Relaxed point defects in SiAs4Se8 (F-43m)

Each is one defect in a periodic cell, named by the atoms that it adds and removes. Nearby atoms may have rearranged, and its site needn't be the most stable one. Unless it was free, the lattice is the bulk crystal's, which may come from another functional.

Se in place of one Si atom (As16Se33Si3, charge +1, atomic moments summing to 0.7 μB), loosely relaxed in r2SCAN:
52
Lattice="0 10.9952 0 -10.9952 0 0 0 0 10.9952" pbc="T T T"
As -6.73 1.285 1.259
Se -4.167 1.298 1.269
Se -6.805 4.19 1.306
Se -1.299 4.187 1.298
As -9.713 4.266 1.258
As -1.26 6.732 1.26
Se -9.698 6.826 1.269
Se -4.18 6.815 1.329
Se -6.807 9.698 1.299
As -4.263 9.737 1.261
Se -1.364 9.63 1.373
Se -9.575 1.412 1.543
Se -6.833 1.326 4.184
Se -1.278 1.293 4.181
Se -9.671 4.165 4.182
As -6.753 4.242 4.238
Se -4.2 4.211 4.196
Se -6.784 6.795 4.199
As -4.244 6.751 4.239
Se -1.331 6.812 4.175
Se -9.704 9.72 4.186
Se -4.185 9.665 4.176
As -9.725 1.274 4.289
As -1.265 9.735 4.266
Si -5.491 0.015 5.481
Si -10.982 5.507 5.48
As -1.265 1.277 6.749
As -9.722 9.734 6.749
Se -4.193 1.326 6.826
Se -6.806 4.192 6.799
As -4.246 4.243 6.753
Se -1.31 4.187 6.804
Se -9.672 6.804 6.826
As -6.753 6.752 6.755
Se -4.199 6.799 6.782
Se -6.811 9.688 6.805
Se -1.306 9.692 6.817
Se -9.708 1.291 6.869
Se -1.515 1.399 9.569
Se -9.601 9.484 9.582
Se -6.842 1.295 9.696
As -4.271 1.274 9.713
Se -9.699 4.157 9.693
Se -4.186 4.166 9.667
As -1.262 4.259 9.71
As -9.722 6.723 9.713
Se -6.829 6.808 9.668
Se -1.276 6.817 9.692
As -6.738 9.734 9.712
Se -4.183 9.719 9.693
Se -10.957 0.039 10.98
Si -5.484 5.511 10.978

Se in place of one As atom (As15Se33Si4, charge +1), loosely relaxed in r2SCAN:
52
Lattice="0 10.9952 0 -10.9952 0 0 0 0 10.9952" pbc="T T T"
As -6.754 1.234 1.245
As -9.76 4.232 1.243
As -1.251 6.756 1.232
As -4.233 9.73 1.233
Se -9.684 1.31 1.335
Se -4.197 1.288 1.279
Se -6.799 4.189 1.328
Se -1.322 4.175 1.306
Se -9.691 6.799 1.294
Se -4.176 6.813 1.334
Se -6.811 9.674 1.301
Se -1.315 9.672 1.305
As -9.757 1.234 4.23
Se -6.837 1.339 4.188
Se -1.301 1.281 4.186
Se -9.653 4.147 4.188
Se -4.176 4.222 4.193
Se -6.768 6.808 4.19
Se -1.336 6.784 4.167
Se -9.706 9.688 4.184
Se -4.203 9.651 4.169
As -1.255 9.731 4.231
Se -6.703 4.278 4.259
As -4.192 6.803 4.267
Si -5.486 0.013 5.491
Si -10.974 5.502 5.49
As -1.257 1.223 6.761
Se -9.699 1.291 6.79
Se -4.18 1.315 6.832
Se -6.794 4.188 6.801
Se -1.317 4.169 6.79
As -4.191 4.265 6.801
Se -9.674 6.804 6.835
As -6.735 6.785 6.794
Se -4.164 6.821 6.815
As -9.76 9.737 6.759
Se -6.823 9.673 6.789
Se -1.325 9.664 6.808
As -4.233 1.234 9.727
Se -6.792 1.288 9.684
Se -1.338 1.308 9.668
Se -9.7 4.192 9.682
Se -4.199 4.153 9.658
As -1.25 4.227 9.741
As -9.76 6.752 9.741
Se -6.843 6.784 9.659
Se -1.303 6.797 9.677
Se -9.683 9.649 9.668
As -6.774 9.741 9.737
Se -4.2 9.698 9.683
Si -10.987 0.003 10.981
Si -5.477 5.512 10.985

Si in place of one Se atom (As16Se31Si5, charge -2), loosely relaxed in r2SCAN:
52
Lattice="0 10.9952 0 -10.9952 0 0 0 0 10.9952" pbc="T T T"
Si -5.493 5.499 0.075
As -7.146 1.218 1.217
As -9.774 3.845 1.217
Se -4.107 1.33 1.326
Si -9.64 1.352 1.345
Se -1.286 4.093 1.296
As -1.104 6.731 1.323
Se -9.663 6.884 1.328
Se -6.897 9.704 1.295
Se -1.322 9.669 1.285
As -4.258 9.889 1.32
Se -6.818 4.173 1.356
Se -4.2 6.792 1.388
As -9.783 1.207 3.83
Se -1.277 1.302 4.104
Se -9.689 9.714 4.102
Se -6.853 1.391 4.179
Se -9.6 4.139 4.181
As -6.785 4.207 4.174
Se -4.186 4.204 4.187
As -4.256 6.734 4.222
Se -6.787 6.806 4.186
Se -1.279 6.776 4.186
Se -4.214 9.713 4.184
As -1.248 9.743 4.225
Si -5.503 0.114 5.474
Si -10.877 5.49 5.476
As -1.093 1.327 6.748
As -4.26 4.208 6.732
As -6.782 6.732 6.732
As -9.663 9.898 6.746
Se -4.228 1.393 6.812
Se -6.804 4.188 6.79
Se -1.241 4.183 6.786
Se -9.597 6.763 6.814
Se -4.2 6.79 6.777
Se -6.808 9.749 6.784
Se -1.256 9.735 6.771
Se -9.658 1.333 6.864
Se -1.369 1.279 9.639
Se -9.714 9.623 9.64
Se -6.872 1.296 9.712
Se -9.695 4.118 9.712
Se -4.203 4.165 9.719
As -1.244 4.238 9.714
Se -6.827 6.79 9.719
Se -1.243 6.772 9.74
As -6.754 9.747 9.714
Se -4.22 9.749 9.737
As -4.245 1.319 9.897
As -9.672 6.746 9.899
Si -0.012 10.981 10.957

Si in place of one Se atom (As16Se31Si5, charge -1, atomic moments summing to 0.6 μB), loosely relaxed in r2SCAN:
52
Lattice="0 10.9952 0 -10.9952 0 0 0 0 10.9952" pbc="T T T"
Si -10.971 0.021 0.022
Si -5.515 5.477 0.018
As -7.05 1.26 1.209
As -9.731 3.941 1.209
Se -4.114 1.274 1.303
Se -6.874 4.116 1.294
Se -1.275 4.119 1.298
As -1.17 6.726 1.314
Se -9.717 6.877 1.304
Se -6.872 9.715 1.298
Se -1.321 9.67 1.299
As -4.265 9.821 1.313
Si -9.573 1.418 1.387
Se -4.229 6.763 1.359
As -9.754 1.237 3.851
Se -1.259 1.302 4.13
Se -6.833 1.383 4.143
Se -9.609 4.158 4.144
Se -9.688 9.733 4.13
As -6.789 4.203 4.229
Se -4.194 4.215 4.202
As -4.245 6.747 4.236
Se -6.777 6.799 4.201
Se -1.291 6.786 4.181
Se -4.205 9.7 4.181
As -1.249 9.741 4.251
Si -5.5 0.093 5.467
Si -10.899 5.491 5.467
As -1.089 1.333 6.745
As -4.241 4.205 6.736
As -6.787 6.75 6.736
As -9.656 9.901 6.744
Se -4.225 1.376 6.811
Se -6.796 4.196 6.787
Se -1.252 4.175 6.782
Se -9.616 6.767 6.812
Se -4.2 6.791 6.769
Se -6.816 9.74 6.782
Se -1.25 9.74 6.772
Se -9.667 1.323 6.896
Se -6.829 1.28 9.707
Se -1.337 1.298 9.695
Se -4.213 4.135 9.702
Se -9.712 4.161 9.707
As -1.26 4.21 9.733
Se -6.856 6.779 9.701
Se -1.278 6.755 9.734
Se -9.693 9.654 9.695
As -6.781 9.732 9.733
Se -4.236 9.714 9.733
As -4.211 1.265 9.841
As -9.727 6.78 9.842

Si in place of one As atom (As15Se32Si5, charge +1), loosely relaxed in r2SCAN:
52
Lattice="0 10.9952 0 -10.9952 0 0 0 0 10.9952" pbc="T T T"
Si -5.522 5.47 0.125
As -6.793 1.223 1.206
As -9.77 4.195 1.201
As -4.256 9.751 1.25
Se -9.698 1.295 1.313
Se -4.219 1.293 1.281
Se -1.331 4.158 1.277
As -1.236 6.733 1.252
Se -9.696 6.773 1.281
Se -6.829 9.66 1.275
Se -1.328 9.661 1.304
Se -4.203 6.787 1.417
Se -6.837 4.151 1.559
Se -6.833 1.614 4.133
Se -9.374 4.154 4.131
Se -1.209 6.717 4.145
Se -4.272 9.777 4.146
As -9.774 1.217 4.168
Se -1.316 1.256 4.162
Se -4.296 4.21 4.22
Se -6.776 6.686 4.226
Se -9.733 9.673 4.164
As -1.283 9.704 4.249
Si -6.724 4.256 4.335
As -4.233 6.754 4.269
Si -5.516 0.173 5.465
Si -10.813 5.471 5.464
As -1.23 1.256 6.744
Se -1.204 4.151 6.72
As -9.73 9.761 6.745
Se -6.838 9.785 6.721
Se -9.694 1.293 6.758
Se -4.192 1.404 6.836
Se -6.791 4.199 6.774
As -4.234 4.256 6.79
Se -9.582 6.794 6.836
As -6.74 6.75 6.795
Se -4.18 6.815 6.811
Se -1.311 9.676 6.805
Se -6.804 1.274 9.668
As -4.238 1.254 9.743
Se -1.353 1.298 9.654
Se -9.714 4.183 9.664
As -1.264 4.236 9.717
As -9.737 6.749 9.744
Se -1.295 6.787 9.68
Se -9.693 9.637 9.656
As -6.757 9.725 9.716
Se -4.207 9.695 9.68
Se -4.26 4.129 9.752
Se -6.864 6.728 9.752
Si -0.021 10.971 10.96

As in place of one Se atom (As17Se31Si4, charge -1), loosely relaxed in r2SCAN:
52
Lattice="0 10.9952 0 -10.9952 0 0 0 0 10.9952" pbc="T T T"
As -1.301 6.733 1.235
As -4.264 9.69 1.231
Se -9.69 1.306 1.331
As -6.731 1.262 1.261
Se -4.2 1.279 1.272
Se -6.801 4.194 1.269
Se -1.32 4.177 1.303
As -9.735 4.262 1.263
Se -9.716 6.794 1.274
Se -4.183 6.815 1.272
Se -6.817 9.676 1.3
Se -1.321 9.673 1.297
Se -6.828 1.291 4.184
Se -1.306 1.284 4.187
Se -9.702 4.164 4.186
Se -4.162 4.247 4.222
Se -6.742 6.828 4.222
Se -1.346 6.803 4.158
Se -4.189 9.644 4.154
Se -9.708 9.688 4.187
As -1.273 9.717 4.221
As -9.74 1.257 4.262
As -6.676 4.315 4.313
As -4.174 6.817 4.362
Si -0.016 5.507 5.493
Si -5.486 10.974 5.488
As -1.304 1.219 6.735
As -9.771 9.693 6.735
Se -4.17 1.239 6.838
Se -9.715 1.279 6.787
Se -6.766 4.227 6.83
Se -1.324 4.164 6.806
As -4.172 4.377 6.809
Se -9.751 6.823 6.842
As -6.617 6.82 6.808
As -4.123 6.872 6.85
Se -6.831 9.669 6.803
Se -1.336 9.656 6.79
Se -4.181 4.147 9.649
Se -6.849 6.814 9.649
As -4.256 1.229 9.693
Se -6.792 1.291 9.681
Se -1.342 1.3 9.669
Se -9.705 4.203 9.684
As -1.273 4.22 9.725
As -9.764 6.738 9.694
Se -1.308 6.777 9.678
Se -9.693 9.653 9.668
As -6.776 9.724 9.723
Se -4.217 9.687 9.674
Si -5.484 5.513 10.939
Si -10.988 0.006 10.985

As in place of one Si atom (As17Se32Si3, charge +1), relaxed in r2SCAN:
52
Lattice="0 10.9952 0 -10.9952 0 0 0 0 10.9952" pbc="T T T"
As -6.72 1.273 1.264
Se -4.197 1.305 1.291
Se -6.807 4.188 1.308
Se -1.31 4.19 1.309
As -9.723 4.276 1.265
As -1.267 6.717 1.269
Se -9.69 6.799 1.292
Se -4.181 6.814 1.336
Se -6.807 9.686 1.31
As -4.28 9.729 1.27
Se -1.34 9.658 1.342
Se -9.655 1.343 1.382
Se -6.83 1.321 4.177
Se -1.29 1.304 4.197
Se -9.676 4.167 4.176
As -6.75 4.248 4.245
Se -4.196 4.209 4.196
Se -6.789 6.802 4.192
As -4.246 6.752 4.242
Se -1.335 6.814 4.177
Se -9.693 9.707 4.198
Se -4.182 9.662 4.177
As -9.727 1.271 4.269
As -1.27 9.729 4.276
Si -5.487 0.013 5.485
Si -10.982 5.51 5.485
As -1.264 1.272 6.725
As -6.746 6.747 6.749
As -9.724 9.732 6.724
Se -9.689 1.307 6.79
Se -4.181 1.321 6.832
Se -6.809 4.185 6.808
As -4.247 4.248 6.752
Se -1.31 4.189 6.807
Se -9.675 6.816 6.833
Se -4.192 6.801 6.787
Se -6.808 9.686 6.808
Se -1.31 9.686 6.806
Se -1.377 1.342 9.647
Se -9.654 9.619 9.647
Se -6.789 1.307 9.685
As -4.272 1.27 9.723
Se -9.691 4.209 9.687
Se -4.179 4.165 9.673
As -1.267 4.275 9.719
As -9.727 6.726 9.723
Se -6.83 6.817 9.672
Se -1.291 6.796 9.688
As -6.723 9.731 9.721
Se -4.201 9.706 9.689
As -10.987 0.007 10.987
Si -5.486 5.51 10.981

As in place of one Si atom (As17Se32Si3, charge -1), loosely relaxed in r2SCAN:
52
Lattice="0 10.9952 0 -10.9952 0 0 0 0 10.9952" pbc="T T T"
As -6.807 1.271 1.249
Se -4.177 1.324 1.24
As -9.729 4.188 1.248
Se -9.677 6.81 1.239
As -1.206 6.767 1.203
As -4.228 9.798 1.202
Se -6.82 4.177 1.303
Se -1.31 4.2 1.305
Se -4.188 6.809 1.319
Se -6.793 9.689 1.308
Se -1.255 9.734 1.268
Se -9.569 1.413 1.69
Se -6.823 1.335 4.2
Se -1.239 1.323 4.171
Se -9.661 4.174 4.198
As -6.755 4.238 4.24
Se -4.193 4.215 4.186
Se -6.778 6.8 4.192
As -4.228 6.766 4.226
Se -1.316 6.81 4.183
Se -4.186 9.681 4.183
Se -9.674 9.757 4.18
As -1.203 9.798 4.224
As -9.7 1.298 4.304
Si -5.491 0.014 5.492
Si -10.984 5.505 5.491
Se -4.2 1.338 6.823
As -1.252 1.269 6.808
Se -6.808 4.192 6.803
As -4.245 4.245 6.753
Se -1.307 4.178 6.819
Se -9.661 6.797 6.823
As -6.752 6.753 6.756
Se -4.191 6.808 6.781
As -9.732 9.748 6.807
Se -6.819 9.693 6.82
Se -1.313 9.688 6.797
Se -9.732 1.267 7.019
Se -1.687 1.423 9.559
Se -9.573 9.313 9.573
Se -7.014 1.263 9.731
As -4.294 1.301 9.696
Se -9.734 3.986 9.729
Se -4.201 4.174 9.656
As -1.253 4.187 9.72
As -9.697 6.699 9.695
Se -6.822 6.795 9.658
Se -1.238 6.815 9.674
As -6.805 9.747 9.722
Se -4.18 9.758 9.671
As -10.867 0.122 10.876
Si -5.493 5.504 10.981

One Se vacancy (As16Se31Si4, charge +2), loosely relaxed in r2SCAN+rVV10:
51
Lattice="0 10.911 0 -10.911 0 0 0 0 10.911" pbc="T T T"
Si -5.509 5.402 0.076
As -6.774 1.205 1.216
As -9.708 4.136 1.216
Se -4.133 1.361 1.344
Se -6.84 4.07 1.334
Se -1.321 4.163 1.323
Se -9.549 6.779 1.344
As -1.127 6.763 1.336
Se -6.746 9.591 1.323
Se -1.28 9.63 1.348
As -4.148 9.784 1.338
Se -9.589 1.321 1.351
Se -4.17 6.741 1.499
As -4.376 6.536 3.909
Se -4.24 4.029 4.029
As -6.852 4.058 4.009
Se -6.882 6.671 4.028
As -9.685 1.226 4.147
Se -6.847 1.332 4.062
Se -9.58 4.064 4.062
Se -1.283 1.336 4.172
Se -1.256 6.788 4.184
Se -9.574 9.629 4.173
Se -4.123 9.656 4.185
As -1.206 9.704 4.299
Si -5.504 0.075 5.38
Si -10.838 5.406 5.38
As -4.432 3.903 6.552
As -7.007 6.479 6.55
Se -4.16 1.5 6.727
Se -6.94 3.971 6.679
Se -9.412 6.749 6.726
Se -9.536 1.375 6.779
As -1.116 1.355 6.761
Se -1.253 4.206 6.751
Se -6.704 9.659 6.75
Se -1.242 9.668 6.839
As -9.553 9.794 6.76
Se -6.738 1.307 9.601
Se -1.315 1.354 9.616
Se -9.604 4.171 9.601
Se -1.257 6.822 9.644
Se -9.556 9.595 9.617
Se -4.089 9.655 9.645
Se -4.143 4.152 9.698
As -1.234 4.294 9.673
Se -6.759 6.768 9.697
As -6.617 9.677 9.673
As -4.164 1.326 9.777
As -9.584 6.745 9.777
Si -0.002 10.908 10.884

One Se vacancy (As16Se31Si4, charge -2), relaxed in r2SCAN+rVV10:
51
Lattice="0 10.911 0 -10.911 0 0 0 0 10.911" pbc="T T T"
As -1.374 6.683 1.238
As -4.222 9.54 1.239
As -6.683 1.107 1.309
Se -4.165 1.227 1.319
Se -9.625 1.287 1.301
Se -1.398 4.146 1.297
As -9.808 4.22 1.303
Se -6.744 4.172 1.327
Se -9.69 6.74 1.321
Se -6.762 9.517 1.297
Se -1.323 9.587 1.271
Se -4.175 6.741 1.438
As -6.505 4.409 3.836
Se -1.264 1.345 4.143
Se -1.32 6.808 4.12
Se -9.564 9.644 4.141
Se -4.088 9.585 4.124
As -1.206 9.712 4.134
Se -6.728 1.245 4.15
Se -9.669 4.173 4.154
Se -4.094 4.314 4.193
Se -6.6 6.815 4.192
As -9.595 1.314 4.269
As -3.852 7.015 4.547
Si -5.385 0.001 5.516
Si -10.91 5.511 5.527
As -1.286 1.252 6.702
As -4.618 4.507 6.679
As -6.434 6.291 6.673
As -9.65 9.634 6.694
Se -1.288 9.618 6.726
Se -9.579 1.33 6.756
Se -4.045 1.3 6.818
Se -6.969 3.933 6.772
Se -1.376 4.214 6.78
Se -9.624 6.862 6.823
Se -6.684 9.54 6.775
As -1.317 4.25 9.524
As -6.663 9.601 9.527
As -4.224 1.23 9.647
Se -6.749 1.252 9.606
Se -1.347 1.289 9.567
Se -4.193 4.065 9.623
Se -9.665 4.162 9.606
As -9.683 6.69 9.649
Se -6.857 6.726 9.627
Se -1.387 6.757 9.573
Se -4.152 9.53 9.572
Se -9.619 9.563 9.569
Si -10.908 0.002 10.868
Si -5.399 5.52 10.897

One Se vacancy (As16Se31Si4, charge +1, atomic moments summing to 0.5 μB), relaxed in r2SCAN+rVV10:
51
Lattice="0 10.911 0 -10.911 0 0 0 0 10.911" pbc="T T T"
Si -5.463 5.448 0.098
As -6.752 1.199 1.219
As -9.712 4.158 1.219
Se -9.597 1.314 1.341
Se -4.142 1.345 1.322
Se -6.821 4.089 1.323
Se -1.325 4.168 1.309
Se -9.565 6.769 1.322
As -1.158 6.753 1.324
Se -6.743 9.585 1.309
Se -1.285 9.626 1.333
As -4.158 9.752 1.324
Se -4.156 6.754 1.521
As -6.884 4.026 4.013
Se -6.815 1.282 4.091
Se -4.27 4.034 4.065
Se -9.629 4.096 4.091
As -4.402 6.509 4.066
Se -6.877 6.641 4.065
As -9.676 1.235 4.175
Se -1.276 1.335 4.167
Se -1.29 6.799 4.177
Se -9.575 9.635 4.167
Se -4.112 9.621 4.177
As -1.228 9.682 4.276
Si -5.427 0.069 5.442
Si -10.842 5.483 5.442
As -4.477 4.137 6.557
As -6.775 6.434 6.556
As -1.159 1.345 6.741
Se -4.114 1.477 6.744
Se -6.943 3.968 6.687
Se -1.3 4.235 6.748
Se -9.433 6.797 6.743
Se -6.676 9.611 6.748
As -9.564 9.752 6.74
Se -9.547 1.363 6.761
Se -1.25 9.66 6.821
Se -6.736 1.298 9.594
Se -1.321 1.345 9.606
Se -9.613 4.174 9.595
As -1.259 4.29 9.636
Se -1.262 6.814 9.623
Se -9.565 9.59 9.606
Se -4.096 9.648 9.623
As -6.621 9.652 9.637
As -4.176 1.315 9.726
Se -4.146 4.163 9.685
As -9.596 6.735 9.727
Se -6.749 6.765 9.685
Si -10.907 0.003 10.879

One Se vacancy (As16Se31Si4, charge -1, atomic moments summing to 0.5 μB), loosely relaxed in r2SCAN+rVV10:
51
Lattice="0 10.911 0 -10.911 0 0 0 0 10.911" pbc="T T T"
Si -5.42 5.498 0.043
As -1.311 6.717 1.237
As -4.192 9.605 1.236
As -6.693 1.164 1.279
Se -9.61 1.301 1.306
Se -4.157 1.276 1.286
Se -6.765 4.148 1.344
As -9.752 4.214 1.277
Se -1.363 4.159 1.292
Se -9.642 6.751 1.286
Se -6.752 9.552 1.293
Se -1.303 9.608 1.269
Se -4.151 6.765 1.414
As -6.666 4.243 4.001
Se -6.725 1.251 4.141
Se -1.254 1.355 4.129
Se -9.659 4.18 4.143
Se -1.336 6.822 4.114
Se -4.084 9.572 4.115
Se -9.553 9.655 4.129
As -9.615 1.294 4.222
Se -4.178 4.239 4.241
Se -6.667 6.729 4.244
As -1.213 9.698 4.159
As -4.092 6.804 4.501
Si -0.014 5.537 5.488
Si -5.369 10.894 5.486
Se -9.572 1.336 6.727
As -1.256 1.285 6.687
Se -1.408 4.261 6.747
Se -6.647 9.502 6.747
Se -1.268 9.639 6.74
As -9.619 9.656 6.685
Se -4.049 1.304 6.778
Se -6.973 3.934 6.751
As -4.585 4.446 6.765
As -6.477 6.324 6.763
Se -9.607 6.86 6.779
As -4.205 1.237 9.638
Se -6.74 1.26 9.595
Se -1.337 1.312 9.565
Se -4.193 4.106 9.637
Se -9.656 4.172 9.595
As -1.298 4.235 9.562
As -9.676 6.707 9.639
Se -6.813 6.727 9.641
Se -1.332 6.768 9.568
Se -9.597 9.574 9.566
As -6.676 9.618 9.566
Se -4.141 9.582 9.567
Si -10.894 0.016 10.861

One Si vacancy (As16Se32Si3, charge -4), loosely relaxed in r2SCAN+rVV10:
51
Lattice="0 10.911 0 -10.911 0 0 0 0 10.911" pbc="T T T"
As -6.916 1.204 1.213
As -9.708 3.999 1.213
As -1.203 6.932 1.202
As -3.987 9.707 1.201
Se -3.969 1.281 1.274
Se -1.291 3.951 1.288
Se -6.747 4.164 1.315
Se -4.158 6.754 1.34
Se -9.628 6.938 1.274
Se -6.953 9.618 1.289
Se -1.353 9.554 1.349
Se -9.525 1.382 1.369
As -9.71 1.201 4.011
Se -1.275 1.281 3.963
Se -9.628 9.634 3.969
As -1.203 9.708 3.986
Se -4.144 4.151 4.142
Se -6.76 6.767 4.141
Se -6.773 1.333 4.173
Se -9.578 4.137 4.172
As -6.719 4.192 4.189
As -4.203 6.708 4.201
Se -1.339 6.754 4.154
Se -4.157 9.572 4.153
Si -5.444 0.007 5.442
Si -10.904 5.466 5.442
As -4.195 4.191 6.719
Se -1.316 4.166 6.745
As -6.72 6.715 6.719
Se -6.746 9.595 6.745
Se -4.177 1.332 6.774
Se -6.776 4.134 6.773
Se -9.579 6.734 6.775
Se -4.144 6.767 6.759
As -1.211 1.206 6.917
Se -9.629 1.281 6.9
As -9.704 9.7 6.914
Se -1.291 9.619 6.951
Se -1.372 1.382 9.523
Se -9.526 9.537 9.525
Se -6.9 1.28 9.628
Se -9.631 4.012 9.629
Se -4.176 4.136 9.576
Se -6.774 6.735 9.575
Se -1.276 6.939 9.625
Se -3.972 9.633 9.625
As -4.021 1.2 9.705
As -1.213 3.998 9.703
As -9.709 6.89 9.704
As -6.915 9.698 9.701
Si -5.444 5.466 10.902

One Si vacancy (As16Se32Si3, charge -3, atomic moments summing to 0.7 μB), loosely relaxed in r2SCAN+rVV10:
51
Lattice="0 10.911 0 -10.911 0 0 0 0 10.911" pbc="T T T"
As -6.899 1.204 1.225
As -9.708 4.015 1.225
As -1.222 6.926 1.224
As -3.99 9.689 1.224
Se -3.982 1.279 1.276
Se -1.289 3.974 1.288
Se -6.746 4.165 1.321
Se -4.156 6.756 1.342
Se -9.631 6.926 1.276
Se -6.932 9.62 1.288
Se -9.525 1.383 1.381
Se -1.364 9.543 1.362
As -9.717 1.193 4.013
Se -1.279 1.282 3.978
Se -9.628 9.631 3.982
As -1.221 9.689 3.99
Se -4.137 4.152 4.133
Se -6.759 6.773 4.133
Se -6.776 1.335 4.17
Se -9.577 4.134 4.169
As -6.707 4.203 4.187
As -4.203 6.708 4.199
Se -1.342 6.758 4.152
Se -4.153 9.569 4.152
Si -5.444 0.005 5.444
Si -10.906 5.466 5.444
As -4.193 4.204 6.703
Se -1.322 4.168 6.745
As -6.707 6.717 6.703
Se -6.743 9.589 6.744
Se -4.175 1.335 6.782
Se -6.774 4.137 6.77
Se -9.576 6.735 6.781
Se -4.137 6.774 6.756
As -1.22 1.206 6.887
Se -9.627 1.284 6.879
Se -1.288 9.622 6.93
As -9.704 9.69 6.885
Se -1.386 1.385 9.518
Se -9.525 9.524 9.521
Se -6.88 1.283 9.624
Se -9.627 4.032 9.624
Se -4.176 4.131 9.571
Se -6.78 6.733 9.571
Se -1.277 6.929 9.627
Se -3.982 9.634 9.628
As -4.019 1.193 9.717
As -1.221 4.016 9.705
As -9.718 6.891 9.715
As -6.896 9.689 9.703
Si -5.447 5.463 10.907

One As vacancy (As15Se32Si4, charge -3), loosely relaxed in r2SCAN+rVV10:
51
Lattice="0 10.911 0 -10.911 0 0 0 0 10.911" pbc="T T T"
Si -5.516 5.395 0.026
Se -9.583 1.325 1.349
As -6.701 1.337 1.321
Se -4.149 1.33 1.319
Se -1.294 4.139 1.348
As -9.57 4.211 1.324
Se -4.181 6.729 1.335
As -1.235 6.668 1.326
Se -9.578 6.762 1.318
Se -6.771 9.615 1.348
Se -1.284 9.627 1.32
As -4.242 9.674 1.325
Se -6.772 4.139 1.446
Se -6.795 1.471 4.114
Se -9.434 4.113 4.109
Se -4.146 4.11 4.116
As -4.38 6.529 4.14
Se -6.798 6.764 4.117
Se -1.25 6.751 4.123
Se -4.154 9.659 4.126
As -9.576 1.321 4.212
Se -1.286 1.327 4.151
Se -9.583 9.619 4.152
As -1.239 9.675 4.236
Si -5.526 0.068 5.375
Si -10.838 5.38 5.369
As -4.381 4.128 6.537
As -6.78 6.529 6.537
Se -9.578 1.328 6.748
As -1.24 1.329 6.668
Se -1.23 4.127 6.747
Se -4.217 6.69 6.685
As -9.588 9.664 6.67
Se -4.175 1.304 6.763
Se -6.81 4.101 6.834
Se -9.606 6.733 6.761
Se -1.296 9.613 6.763
Se -6.778 9.676 6.752
Se -6.749 1.342 9.613
Se -1.314 1.321 9.622
Se -9.569 4.16 9.612
Se -1.283 6.75 9.619
Se -9.589 9.595 9.62
Se -4.158 9.628 9.621
As -4.246 1.315 9.667
Se -4.129 4.111 9.668
As -1.223 4.234 9.685
As -9.598 6.663 9.665
Se -6.8 6.78 9.667
As -6.673 9.686 9.683
Si -10.892 0.017 10.909

One As vacancy (As15Se32Si4, charge -2, atomic moments summing to 0.7 μB), relaxed in r2SCAN+rVV10:
51
Lattice="0 10.911 0 -10.911 0 0 0 0 10.911" pbc="T T T"
Si -5.52 5.389 0.051
As -6.707 1.346 1.313
Se -4.146 1.341 1.303
As -9.561 4.202 1.314
As -1.216 6.682 1.329
Se -9.568 6.762 1.301
Se -1.276 9.633 1.328
As -4.225 9.693 1.329
Se -9.575 1.334 1.352
Se -1.279 4.148 1.35
Se -4.182 6.727 1.369
Se -6.759 9.629 1.35
Se -6.762 4.147 1.501
Se -6.782 1.46 4.102
Se -9.446 4.127 4.1
Se -4.171 4.1 4.135
As -4.412 6.499 4.146
Se -6.81 6.743 4.134
Se -1.274 6.761 4.12
Se -4.144 9.637 4.122
As -9.568 1.334 4.203
Se -1.269 1.329 4.153
Se -9.58 9.638 4.153
As -1.222 9.689 4.225
Si -5.539 0.041 5.359
Si -10.867 5.367 5.355
As -4.408 4.096 6.561
As -6.816 6.506 6.561
Se -4.224 6.684 6.64
Se -4.186 1.318 6.721
As -1.23 1.32 6.675
Se -1.272 4.126 6.735
Se -9.593 6.722 6.719
Se -6.779 9.634 6.738
As -9.594 9.675 6.677
Se -9.582 1.325 6.755
Se -6.84 4.073 6.799
Se -1.29 9.618 6.762
Se -6.742 1.338 9.615
Se -1.301 1.333 9.619
Se -9.571 4.166 9.615
Se -1.259 6.755 9.622
Se -9.576 9.608 9.618
Se -4.152 9.65 9.623
As -4.232 1.319 9.665
Se -4.123 4.134 9.683
As -1.222 4.232 9.704
As -9.592 6.676 9.663
Se -6.774 6.786 9.682
As -6.674 9.686 9.702
Si -10.885 0.023 10.909

One interstitial Se atom (As16Se33Si4, charge -2), loosely relaxed in r2SCAN+rVV10:
53
Lattice="0 10.911 0 -10.911 0 0 0 0 10.911" pbc="T T T"
Si -5.799 5.16 0.218
As -1.568 6.786 0.897
As -4.133 9.355 0.906
Se -7.265 3.686 1.097
Se -1.588 4.205 1.207
Se -6.708 9.356 1.214
Se -1.316 9.587 1.222
Se -9.668 1.242 1.327
Se -4.24 1.341 1.369
As -9.927 4.226 1.437
Se -9.622 6.67 1.356
As -6.674 1.01 1.453
Se -4.913 5.921 2.12
As -6.27 4.586 3.688
As -9.684 1.228 4.082
Se -1.295 1.3 4.12
Se -6.734 1.355 4.117
Se -9.539 4.164 4.11
Se -9.595 9.608 4.122
Se -1.302 6.801 4.2
Se -4.099 9.585 4.206
As -1.268 9.617 4.274
Se -3.981 4.217 4.581
Se -6.676 6.884 4.557
As -4.04 6.857 4.823
Si -5.448 0.037 5.431
Si -10.859 5.44 5.424
Se -9.574 1.331 6.692
As -1.203 1.33 6.677
Se -1.258 4.119 6.748
Se -6.779 9.641 6.749
As -9.566 9.711 6.679
Se -4.168 1.337 6.826
Se -9.561 6.727 6.818
Se -1.275 9.622 6.77
Se -6.846 4.061 6.956
As -4.407 4.056 7.026
As -6.87 6.5 6.998
Se -4.182 6.726 7.236
Se -1.094 6.743 9.421
Se -4.159 9.858 9.434
Se -1.355 1.323 9.557
As -1.183 4.147 9.59
Se -9.581 9.557 9.557
As -6.757 9.759 9.591
Se -6.869 1.308 9.708
Se -9.634 4.034 9.706
As -4.343 1.479 9.811
As -9.465 6.566 9.797
Se -4.258 4.157 9.852
Se -6.791 6.707 9.858
Se -3.809 7.136 10.696
Si -0.008 10.899 10.843
